Relaxed structures from a DFT study of the aqueous equilibrium [TaO(OH)3(H2O)2] + C2H5NO2 ⇌ [Ta(C2H4NO2)(OH)4] + 2 H2O; ligand, in any protonation state: acetohydroxamate

They can include metastable forms and fragments. Learned potentials proposed many of the starting structures.

A dissolved species (2 C, 8 H, 1 N, 6 O and 1 Ta atoms, singlet), relaxed in B3LYP-D4 in a continuum of water:
18
pbc="F F F"
Ta -0.039 -1.156 1.037
C 0.043 2.417 -1.552
C 0.135 1.069 -0.93
O -0.202 0.853 0.287
N 0.571 0.031 -1.611
O 0.636 -1.165 -0.98
H 0.668 3.119 -0.978
H 0.372 2.402 -2.599
H -0.999 2.767 -1.495
O -0.707 -0.898 2.867
O 0.367 -3.023 0.991
O -1.9 -1.27 0.426
O 1.692 -0.514 1.689
H 0.873 0.063 -2.586
H 1.961 0.403 1.836
H -1.659 -0.997 3.022
H -2.52 -0.537 0.311
H 0.707 -3.564 0.264

A dissolved species (2 C, 10 H, 1 N, 7 O and 1 Ta atoms, singlet), relaxed in B3LYP-D4 in a continuum of water:
21
pbc="F F F"
Ta 0.624 -1.278 -0.075
C -1.067 2.871 -0.124
C -0.356 1.586 -0.37
O -0.502 0.567 0.388
N 0.462 1.439 -1.385
O 1.067 0.235 -1.536
H -0.817 3.621 -0.885
H -2.152 2.685 -0.127
H -0.79 3.247 0.873
O -0.707 -1.479 1.879
O 1.867 -0.447 1.202
O 0.967 -3.097 0.666
O 1.839 -2.074 -1.405
O -1.079 -1.729 -0.945
H 0.678 2.158 -2.076
H -1.155 -0.63 2.036
H -1.421 -2.133 1.786
H 1.742 0.443 1.56
H 0.632 -3.28 1.555
H 2.053 -1.502 -2.158
H -1.887 -1.204 -0.858

A dissolved species (2 C, 6 H, 1 N, 5 O and 1 Ta atoms, singlet), relaxed in B3LYP-D4 in a continuum of water:
15
pbc="F F F"
Ta 1.162 -1.373 -0.256
C -1.371 2.234 -0.363
C -0.772 0.886 -0.19
O 0.456 0.634 -0.474
N -1.467 -0.128 0.27
O -0.819 -1.312 0.407
H -0.809 2.954 0.252
H -2.429 2.244 -0.072
H -1.27 2.537 -1.417
O 1.155 -1.977 -1.911
O 2.931 -0.593 -0.047
O 1.317 -3.001 0.793
H -2.448 -0.1 0.55
H 3.149 -0.011 0.698
H 1.216 -2.993 1.758

A dissolved species (2 C, 8 H, 1 N, 6 O and 1 Ta atoms, singlet), relaxed in B3LYP-D4 in a continuum of water:
18
pbc="F F F"
Ta -0.954 -1.328 0.539
C 1.781 1.03 -2.007
C 0.651 0.446 -1.237
O 0.779 -0.613 -0.524
N -0.543 0.995 -1.251
O -1.52 0.4 -0.524
H 1.474 1.932 -2.551
H 2.598 1.275 -1.31
H 2.156 0.277 -2.717
O 0.257 -2.369 1.669
O -0.204 0.429 2.074
O -1.462 -2.61 -0.57
O -2.594 -1.142 1.582
H -0.796 1.837 -1.77
H 0.818 -1.951 2.339
H -0.527 1.316 1.848
H 0.759 0.523 2.159
H -2.675 -0.446 2.251

A dissolved species with 12 outer waters (2 C, 32 H, 1 N, 18 O and 1 Ta atoms, singlet), relaxed in B3LYP-D4 in a continuum of water:
54
pbc="F F F"
Ta 1.197 -0.195 1.566
C 0.387 3.371 -0.951
C 0.882 2.129 -0.297
O 0.446 1.742 0.844
N 1.787 1.377 -0.884
O 2.169 0.237 -0.246
H 0.578 4.227 -0.286
H 0.874 3.538 -1.92
H -0.701 3.286 -1.091
O -0.111 -0.297 3.013
O 2.16 -1.817 1.615
O -0.299 -0.843 0.341
O 2.358 0.865 2.669
H 2.172 1.491 -1.839
H 2.222 1.782 3.025
H -1.045 -0.613 2.898
H -1.214 -0.703 0.625
H 2.228 -2.568 0.949
O 2.959 0.884 -3.405
H 2.405 1.007 -4.191
H 2.898 -0.075 -3.199
O 1.738 3.298 3.687
H 0.805 3.011 3.854
H 1.675 3.965 2.986
O 2.59 -1.704 -2.224
H 2.373 -1.095 -1.484
H 1.723 -1.962 -2.613
O -3.4 0.089 -1.033
H -4.135 0.348 -1.609
H -2.596 0.064 -1.607
O -2.509 1.588 1.159
H -2.836 1.165 0.334
H -1.544 1.669 1.041
O 0.068 -2.464 -3.167
H -0.373 -1.596 -2.995
H -0.129 -2.692 -4.088
O -0.578 -3.384 -0.556
H -0.503 -3.256 -1.524
H -0.412 -2.476 -0.195
O 2.211 -3.714 -0.223
H 2.489 -3.159 -0.984
H 1.234 -3.781 -0.334
O -0.95 -0.149 -2.193
H -0.584 -0.335 -1.286
H -0.524 0.67 -2.49
O -2.753 -0.795 2.631
H -2.787 0.082 2.181
H -2.945 -1.439 1.91
O -3.259 -2.364 0.337
H -3.361 -1.561 -0.222
H -2.449 -2.798 0.005
O -0.711 2.163 4.139
H -1.42 2.509 3.575
H -0.499 1.278 3.753

A dissolved species with 12 outer waters (2 C, 32 H, 1 N, 18 O and 1 Ta atoms, singlet), relaxed in B3LYP-D4 in a continuum of water:
54
pbc="F F F"
Ta -0.752 -0.325 1.268
C -0.972 3.211 -1.418
C -0.711 1.919 -0.727
O -1.198 1.654 0.428
N 0.037 0.993 -1.283
O 0.227 -0.149 -0.567
H -0.616 4.033 -0.779
H -0.471 3.255 -2.394
H -2.058 3.331 -1.552
O -1.886 -0.036 2.877
O 0.031 -2.044 1.419
O -2.427 -0.85 0.393
O 0.598 0.629 2.342
H 0.512 1.056 -2.214
H 0.404 1.348 2.962
H -2.846 -0.163 2.774
H -3.303 -0.509 0.69
H -0.156 -2.874 0.86
O 3.689 0.131 -2.632
H 4.505 -0.159 -3.068
H 3.308 -0.666 -2.173
O -4.523 0.321 1.691
H -4.28 1.282 1.663
H -5.483 0.274 1.575
O 2.917 -2.067 1.327
H 3.146 -1.119 1.492
H 1.954 -2.108 1.502
O -3.442 2.845 1.647
H -3.041 2.857 2.545
H -2.692 2.554 1.088
O 1.356 1.057 -3.723
H 1.465 1.958 -4.064
H 2.263 0.768 -3.46
O 3.286 0.635 1.738
H 2.33 0.703 1.969
H 3.367 1.121 0.884
O 1.544 -4.347 -1.844
H 1.848 -3.409 -1.755
H 1.229 -4.428 -2.757
O -2.652 -2.96 -1.3
H -2.595 -2.145 -0.738
H -2.431 -2.665 -2.195
O -1.926 2.462 3.983
H -2.327 2.416 4.864
H -1.861 1.523 3.679
O 3.464 2.045 -0.66
H 2.587 2.424 -0.823
H 3.595 1.393 -1.389
O -0.51 -4.136 -0.021
H 0.209 -4.265 -0.687
H -1.281 -3.802 -0.541
O 2.342 -1.789 -1.324
H 2.684 -1.942 -0.406
H 1.541 -1.24 -1.164

A dissolved species with 12 outer waters (2 C, 32 H, 1 N, 18 O and 1 Ta atoms, singlet), relaxed in B3LYP-D4 in a continuum of water:
54
pbc="F F F"
Ta -1.104 -1.396 0.493
C 1.87 -0.77 -2.722
C 0.77 -0.697 -1.723
O 0.579 -1.622 -0.851
N -0.047 0.327 -1.683
O -1.015 0.312 -0.732
H 1.862 0.097 -3.394
H 2.83 -0.815 -2.185
H 1.764 -1.697 -3.305
O -0.359 -2.81 1.601
O 0.585 -0.091 1.641
O -2.261 -2.344 -0.479
O -2.335 -0.404 1.617
H -0.089 1.135 -2.33
H 0.384 -2.712 2.25
H 0.536 0.859 1.398
H 1.492 -0.422 1.409
H -2.058 0.28 2.283
O -0.419 2.411 0.941
H -0.815 1.767 0.312
H -0.185 3.18 0.37
O 0.544 -0.102 4.372
H 0.6 -0.063 3.386
H 1.264 0.463 4.688
O 2.835 -1.415 1.009
H 3.604 -0.942 0.606
H 2.36 -1.826 0.265
O -0.026 4.343 -0.992
H -0.365 3.781 -1.73
H 0.891 4.544 -1.23
O -1.633 1.609 3.314
H -0.935 1.195 3.856
H -1.156 2.065 2.585
O 1.754 -2.595 3.336
H 1.461 -1.845 3.89
H 2.325 -2.187 2.652
O 4.945 -0.047 -0.078
H 4.644 0.729 -0.577
H 5.447 -0.57 -0.723
O -0.991 2.628 -2.94
H -0.931 2.903 -3.867
H -1.912 2.263 -2.821
O -2.904 -1.258 -2.943
H -2.68 -1.66 -2.067
H -2.091 -1.342 -3.463
O -3.404 1.469 -2.519
H -3.23 0.514 -2.692
H -3.578 1.508 -1.55
O 0.704 -4.853 0.002
H 1.036 -4.368 -0.767
H 0.303 -4.153 0.566
O -3.91 1.501 0.234
H -3.569 2.326 0.612
H -3.386 0.796 0.678

A dissolved species with 12 outer waters (2 C, 32 H, 1 N, 18 O and 1 Ta atoms, singlet), relaxed in B3LYP-D4 in a continuum of water:
54
pbc="F F F"
Ta 0.351 -1.161 0.635
C 2.669 1.415 -2.07
C 1.661 0.793 -1.17
O 1.939 -0.234 -0.451
N 0.443 1.266 -1.077
O -0.393 0.639 -0.2
H 2.252 2.275 -2.61
H 3.531 1.739 -1.467
H 3.023 0.659 -2.788
O 1.659 -2.29 1.526
O 1.093 0.277 2.328
O -0.097 -2.296 -0.689
O -1.296 -1.202 1.663
H 0.032 2.09 -1.572
H 2.395 -1.902 2.045
H 0.816 1.218 2.273
H 2.063 0.22 2.502
H -1.635 -0.452 2.222
O -2.42 0.915 2.962
H -1.77 1.621 2.774
H -3.12 1.055 2.283
O 4.21 -2.744 -1.024
H 3.383 -2.729 -1.569
H 4.886 -3.125 -1.604
O 3.634 -0.59 2.589
H 4.215 -0.603 3.364
H 4.225 -0.534 1.792
O 5.107 -0.535 0.313
H 4.76 -1.295 -0.22
H 4.872 0.255 -0.198
O -2.883 3.465 -0.127
H -3.337 2.628 0.14
H -2.376 3.72 0.659
O -0.372 2.51 1.863
H -0.145 3.409 1.583
H -0.538 1.999 1.041
O -1.045 3.317 -2.154
H -0.644 4.198 -2.203
H -1.73 3.383 -1.439
O -4.154 1.203 0.785
H -3.983 0.307 0.391
H -5.116 1.275 0.879
O -2.082 -1.595 -2.391
H -2.343 -2.371 -2.908
H -1.311 -1.895 -1.842
O -3.491 -1.28 -0.039
H -3.096 -1.372 -0.94
H -2.717 -1.347 0.571
O -5.262 -3.326 0.503
H -6.137 -2.981 0.271
H -4.641 -2.586 0.298
O 1.89 -2.778 -2.508
H 1.151 -2.601 -1.872
H 1.877 -2.025 -3.118

A dissolved species with 12 outer waters (2 C, 34 H, 1 N, 19 O and 1 Ta atoms, singlet), relaxed in B3LYP-D4 in a continuum of water:
57
pbc="F F F"
Ta 0.938 -0.328 1.397
C 1.907 2.566 -1.899
C 1.857 1.472 -0.888
O 1.13 1.545 0.163
N 2.565 0.382 -1.045
O 2.439 -0.584 -0.1
H 2.21 3.501 -1.404
H 2.608 2.333 -2.71
H 0.898 2.714 -2.315
O -0.173 -1.245 2.77
O 1.866 -2.076 1.699
O -0.383 -0.724 -0.037
O 2.031 0.714 2.598
H 3.027 0.094 -1.921
H 2.174 1.691 2.619
H -1.108 -1 2.885
H -1.025 -0.083 -0.427
H 2.685 -2.158 1.185
O -0.685 1.222 2.004
H -1.551 0.798 2.266
H -0.923 1.907 1.333
O 0.473 -1.747 -2.473
H 0.277 -1.383 -1.577
H 0.494 -2.727 -2.34
O 0.356 -4.249 0.853
H 0.898 -3.492 1.183
H -0.542 -3.869 0.749
O 0.729 -4.418 -1.873
H 0.632 -4.406 -0.886
H 0.04 -5.023 -2.184
O -2.841 -0.143 2.691
H -3.334 -0.349 1.85
H -3.486 0.222 3.315
O -3.9 -0.768 0.292
H -3.407 -0.142 -0.286
H -3.392 -1.604 0.205
O 2.289 3.438 2.796
H 2.154 3.844 1.926
H 1.408 3.492 3.241
O 2.972 -1.08 -3.43
H 2.056 -1.335 -3.154
H 2.86 -0.616 -4.273
O -1.133 3.091 0.048
H -0.181 2.904 -0.072
H -1.208 4.04 0.231
O -2.02 -2.861 0.103
H -1.383 -2.099 0.035
H -2.073 -3.219 -0.796
O -0.144 3.107 4.019
H -0.392 2.409 3.372
H -0.831 3.785 3.932
O -2.246 0.881 -1.242
H -1.959 1.782 -0.992
H -1.931 0.705 -2.162
O -1.211 0.08 -3.662
H -0.652 -0.671 -3.346
H -1.858 -0.319 -4.262

A dissolved species with 12 outer waters (2 C, 34 H, 1 N, 19 O and 1 Ta atoms, singlet), relaxed in B3LYP-D4 in a continuum of water:
57
pbc="F F F"
Ta -1.141 -0.411 0.326
C -0.193 3.118 -2.274
C -0.285 1.798 -1.59
O -1.043 1.618 -0.573
N 0.411 0.769 -1.997
O 0.28 -0.378 -1.272
H 0.155 3.869 -1.548
H 0.498 3.083 -3.127
H -1.194 3.416 -2.618
O -1.884 -1.45 1.886
O -0.44 -2.261 0.063
O -2.664 -0.596 -0.877
O 0.152 0.434 1.559
H 1.095 0.743 -2.789
H 0.776 1.127 1.242
H -2.505 -0.895 2.381
H -3.363 0.079 -0.994
H 0.086 -2.347 -0.747
O -2.636 0.978 1.402
H -3.389 1.218 0.799
H -2.223 1.842 1.654
O 2.319 0.609 -3.998
H 2.029 0.077 -4.755
H 3.042 0.078 -3.566
O 4.229 -3.42 -3.504
H 4.828 -3.983 -2.987
H 3.358 -3.834 -3.395
O -4.52 1.44 -0.474
H -4.511 2.307 -0.908
H -5.47 1.229 -0.293
O -0.397 -2.571 3.918
H -0.973 -2.201 3.204
H 0.272 -1.864 4.046
O 4.23 -0.756 -2.642
H 3.816 -0.733 -1.746
H 4.229 -1.703 -2.907
O -1.326 3.371 1.599
H -1.903 4.137 1.458
H -1.089 3.061 0.701
O 0.988 -3.82 1.827
H 0.467 -3.315 1.158
H 0.558 -3.546 2.669
O 2.883 -0.495 -0.268
H 1.954 -0.612 -0.565
H 2.977 -1.068 0.538
O 3.085 -2.006 2.001
H 2.414 -2.724 1.904
H 2.677 -1.415 2.672
O 1.468 -0.482 3.707
H 1.66 0.25 4.311
H 0.943 -0.09 2.956
O 2.193 2.034 0.603
H 2.597 1.185 0.299
H 2.771 2.349 1.314
O -7.086 0.72 0.091
H -7.699 0.774 -0.66
H -7.499 1.261 0.783
